Relaxed structures: R-3 Mo3Te4(10-11) on Pmc21 AlInN2(010) [wurtzite (10-10)]

2 cells of Mo3Te4(10-11) on 6 of AlInN2(010), with [10-1-2] along [100]; the film is strained by +4.5% and +0.2% in the plane and −0.4% along its normal. The learned potential PET-MAD placed the film on the substrate, for up to three pairs of terminations. DFT then relaxed up to 6 Å on each side of the interface, with the rest of the substrate held and the rest of the film rigid, and the same atoms of each slab alone.

The interface (48 Al, 48 In, 24 Mo, 96 N and 32 Te atoms), relaxed in r2SCAN+rVV10:
248
Lattice="9.8641 0 0 0 10.7364 0 0 0 50.4" pbc="T T F"
N 0 3.134 7.572
N 3.288 3.134 7.572
N 6.576 3.134 7.572
N 0 8.502 7.572
N 3.288 8.502 7.572
N 6.576 8.502 7.572
In 3.286 5.17 7.73
In 6.574 5.17 7.73
In 9.862 5.17 7.73
In 3.286 10.538 7.73
In 6.574 10.538 7.73
In 9.862 10.538 7.73
Al 1.645 2.661 8.355
Al 4.933 2.661 8.355
Al 8.22 2.661 8.355
Al 1.645 8.029 8.355
Al 4.933 8.029 8.355
Al 8.22 8.029 8.355
N 1.642 0.783 8.594
N 4.93 0.783 8.594
N 8.218 0.783 8.594
N 1.642 6.151 8.594
N 4.93 6.151 8.594
N 8.218 6.151 8.594
N 1.643 3.475 10.12
N 4.931 3.475 10.12
N 8.219 3.475 10.12
N 1.643 8.843 10.12
N 4.931 8.843 10.12
N 8.219 8.843 10.12
Al 1.644 5.346 10.335
Al 4.932 5.346 10.335
Al 8.22 5.346 10.335
Al 1.644 10.714 10.335
Al 4.932 10.714 10.335
Al 8.22 10.714 10.335
N -0.001 0.509 11.15
N 3.287 0.509 11.15
N 6.575 0.509 11.15
N -0.001 5.878 11.15
N 3.287 5.878 11.15
N 6.575 5.878 11.15
In 3.287 2.694 11.214
In 6.575 2.694 11.214
In 9.863 2.694 11.214
In 3.287 8.062 11.214
In 6.575 8.062 11.214
In 9.863 8.062 11.214
In 0 5.364 13.245
In 3.288 5.364 13.245
In 6.576 5.364 13.245
In 0 10.732 13.245
In 3.288 10.732 13.245
In 6.576 10.732 13.245
N 0 3.183 13.324
N 3.288 3.183 13.324
N 6.576 3.183 13.324
N 0 8.551 13.324
N 3.288 8.551 13.324
N 6.576 8.551 13.324
Al 1.644 2.673 14.188
Al 4.932 2.673 14.188
Al 8.22 2.673 14.188
Al 1.644 8.041 14.188
Al 4.932 8.041 14.188
Al 8.22 8.041 14.188
N 1.644 0.796 14.34
N 4.932 0.796 14.34
N 8.22 0.796 14.34
N 1.644 6.165 14.34
N 4.932 6.165 14.34
N 8.22 6.165 14.34
N 1.644 3.481 15.884
N 4.932 3.481 15.884
N 8.22 3.481 15.884
N 1.644 8.849 15.884
N 4.932 8.849 15.884
N 8.22 8.849 15.884
Al 1.644 5.357 16.037
Al 4.932 5.357 16.037
Al 8.22 5.357 16.037
Al 1.644 10.725 16.037
Al 4.932 10.725 16.037
Al 8.22 10.725 16.037
N 0 0.499 16.9
N 3.288 0.499 16.9
N 6.576 0.499 16.9
N 0 5.867 16.9
N 3.288 5.867 16.9
N 6.576 5.867 16.9
In 0 2.68 16.98
In 3.288 2.68 16.98
In 6.576 2.68 16.98
In 0 8.048 16.98
In 3.288 8.048 16.98
In 6.576 8.048 16.98
In 0 5.364 19.007
In 3.288 5.364 19.007
In 6.576 5.364 19.007
In 0 10.732 19.007
In 3.288 10.732 19.007
In 6.576 10.732 19.007
N 0 3.183 19.086
N 3.288 3.183 19.086
N 6.576 3.183 19.086
N 0 8.551 19.086
N 3.288 8.551 19.086
N 6.576 8.551 19.086
Al 1.644 2.673 19.95
Al 4.932 2.673 19.95
Al 8.22 2.673 19.95
Al 1.644 8.041 19.95
Al 4.932 8.041 19.95
Al 8.22 8.041 19.95
N 1.644 0.796 20.102
N 4.932 0.796 20.102
N 8.22 0.796 20.102
N 1.644 6.165 20.102
N 4.932 6.165 20.102
N 8.22 6.165 20.102
N 1.644 3.481 21.646
N 4.932 3.481 21.646
N 8.22 3.481 21.646
N 1.644 8.849 21.646
N 4.932 8.849 21.646
N 8.22 8.849 21.646
Al 1.644 5.357 21.799
Al 4.932 5.357 21.799
Al 8.22 5.357 21.799
Al 1.644 10.725 21.799
Al 4.932 10.725 21.799
Al 8.22 10.725 21.799
N 0 0.499 22.662
N 3.288 0.499 22.662
N 6.576 0.499 22.662
In 0 2.68 22.742
In 3.288 2.68 22.742
In 6.576 2.68 22.742
N 0 5.867 22.662
N 3.288 5.867 22.662
N 6.576 5.867 22.662
In 0 8.048 22.742
In 3.288 8.048 22.742
In 6.576 8.048 22.742
In 6.545 0.019 24.779
In 9.847 0.005 24.765
In 0.016 5.375 24.765
In 3.317 5.392 24.788
In 6.579 5.357 24.755
N 6.566 8.578 24.837
N 9.853 8.56 24.847
In 3.295 10.717 24.752
N 0.013 3.195 24.85
N 3.298 3.213 24.855
N 6.568 3.184 24.852
N 3.297 8.541 24.852
Al 1.661 2.67 25.7
Al 4.922 2.683 25.719
Al 8.228 2.676 25.689
Al 1.633 8.036 25.684
Al 8.194 8.047 25.7
Al 4.957 8.051 25.714
N 1.663 0.796 25.805
N 8.198 0.806 25.822
N 1.658 6.165 25.843
N 8.211 6.17 25.818
N 4.885 0.812 25.886
N 4.985 6.175 25.893
N 1.648 3.48 27.422
N 4.976 3.488 27.448
N 8.228 3.501 27.401
N 1.642 8.857 27.402
N 4.899 8.885 27.416
N 8.187 8.856 27.394
Al 1.571 0.015 27.507
Al 8.308 5.399 27.525
Al 4.923 0.023 27.602
Al 8.21 0.003 27.56
Al 1.637 5.374 27.597
Al 4.96 5.375 27.605
N 9.846 0.524 28.257
N 3.309 5.8 28.346
N 0.02 5.899 28.342
In 3.281 7.894 28.343
N 6.561 0.457 28.378
N 3.203 0.617 28.444
In 6.614 2.528 28.406
In 9.832 7.982 28.411
In 0.002 2.618 28.455
N 6.664 5.963 28.453
In 3.298 2.858 28.587
In 6.556 8.323 28.662
Te 7.178 4.992 30.302
Te 2.716 10.42 30.332
Te 8.808 1.572 31.099
Te 3.836 6.91 31.158
Mo 1.618 2.243 31.319
Te 9.226 8.367 31.328
Te 4.366 2.955 31.365
Mo 6.496 7.632 31.422
Te 0.986 4.779 32.077
Te 5.964 10.171 32.244
Mo 0.772 0.052 32.445
Mo 5.621 5.388 32.5
Mo 3.419 0.752 32.705
Mo 8.286 6.098 32.667
Mo 0.085 2.442 33.41
Mo 4.965 7.824 33.473
Mo 2.67 3.172 33.603
Mo 7.636 8.508 33.671
Te 7.34 3.733 33.884
Te 2.415 9.117 33.873
Te 9.038 0.136 34.736
Te 4.064 5.524 34.807
Mo 1.82 0.918 34.867
Mo 6.752 6.261 34.865
Te 9.41 6.908 35.043
Te 4.449 1.622 35.088
Te 0.993 3.433 35.796
Te 5.925 8.801 35.796
Te 7.051 5.062 37.459
Te 2.119 10.431 37.459
Te 8.456 1.544 38.118
Te 3.524 6.912 38.118
Mo 1.25 2.227 38.36
Mo 6.182 7.595 38.36
Te 3.906 2.985 38.473
Te 8.838 8.353 38.473
Te 0.655 4.793 39.323
Te 5.587 10.162 39.323
Mo 0.341 0 39.554
Mo 5.273 5.368 39.554
Mo 3.025 0.715 39.826
Mo 7.958 6.083 39.826
Mo 9.525 2.426 40.47
Mo 4.593 7.794 40.47
Mo 2.277 3.107 40.769
Mo 7.21 8.475 40.769
Te 6.944 3.682 41.021
Te 2.012 9.05 41.021
Te 8.587 0.138 41.86
Mo 1.413 0.868 41.872
Te 3.655 5.506 41.86
Mo 6.345 6.237 41.872
Te 4.05 1.557 42.212
Te 8.982 6.925 42.212
Te 0.563 3.254 42.912
Te 5.495 8.622 42.912

The strained slab of R-3 Mo3Te4(10-11) alone (24 Mo and 32 Te atoms), relaxed in r2SCAN+rVV10:
56
Lattice="9.8641 0 0 0 10.7364 0 0 0 25.6" pbc="T T F"
Te 7.395 5.328 6.488
Te 2.463 10.696 6.488
Te 8.916 1.71 7.184
Te 3.984 7.079 7.184
Mo 1.675 2.341 7.505
Mo 6.607 7.71 7.505
Te 4.339 3.109 7.578
Te 9.271 8.477 7.578
Te 1.018 4.887 8.298
Te 5.951 10.255 8.298
Mo 0.757 0.129 8.681
Mo 5.689 5.497 8.681
Mo 3.383 0.792 8.933
Mo 8.315 6.16 8.933
Mo 0.044 2.551 9.584
Mo 4.976 7.919 9.584
Mo 2.679 3.255 9.831
Mo 7.611 8.623 9.831
Te 7.364 3.853 10.111
Te 2.432 9.221 10.111
Te 8.963 0.279 10.908
Te 4.031 5.647 10.908
Mo 1.775 1.046 11.065
Mo 6.707 6.414 11.065
Te 4.444 1.741 11.268
Te 9.376 7.109 11.268
Te 0.929 3.558 11.958
Te 5.862 8.926 11.958
Te 6.987 5.187 13.621
Te 2.055 10.555 13.621
Te 8.393 1.669 14.28
Te 3.461 7.037 14.28
Mo 1.186 2.352 14.522
Mo 6.118 7.72 14.522
Te 3.842 3.109 14.635
Te 8.774 8.477 14.635
Te 0.591 4.918 15.485
Te 5.523 10.286 15.485
Mo 0.277 0.124 15.716
Mo 5.209 5.493 15.716
Mo 2.962 0.84 15.988
Mo 7.894 6.208 15.988
Mo 9.461 2.55 16.632
Mo 4.529 7.918 16.632
Mo 2.214 3.231 16.931
Mo 7.146 8.599 16.931
Te 6.88 3.807 17.183
Te 1.948 9.175 17.183
Te 8.523 0.262 18.022
Mo 1.349 0.993 18.034
Te 3.591 5.63 18.022
Mo 6.282 6.361 18.034
Te 3.986 1.681 18.374
Te 8.918 7.05 18.374
Te 0.5 3.379 19.074
Te 5.432 8.747 19.074
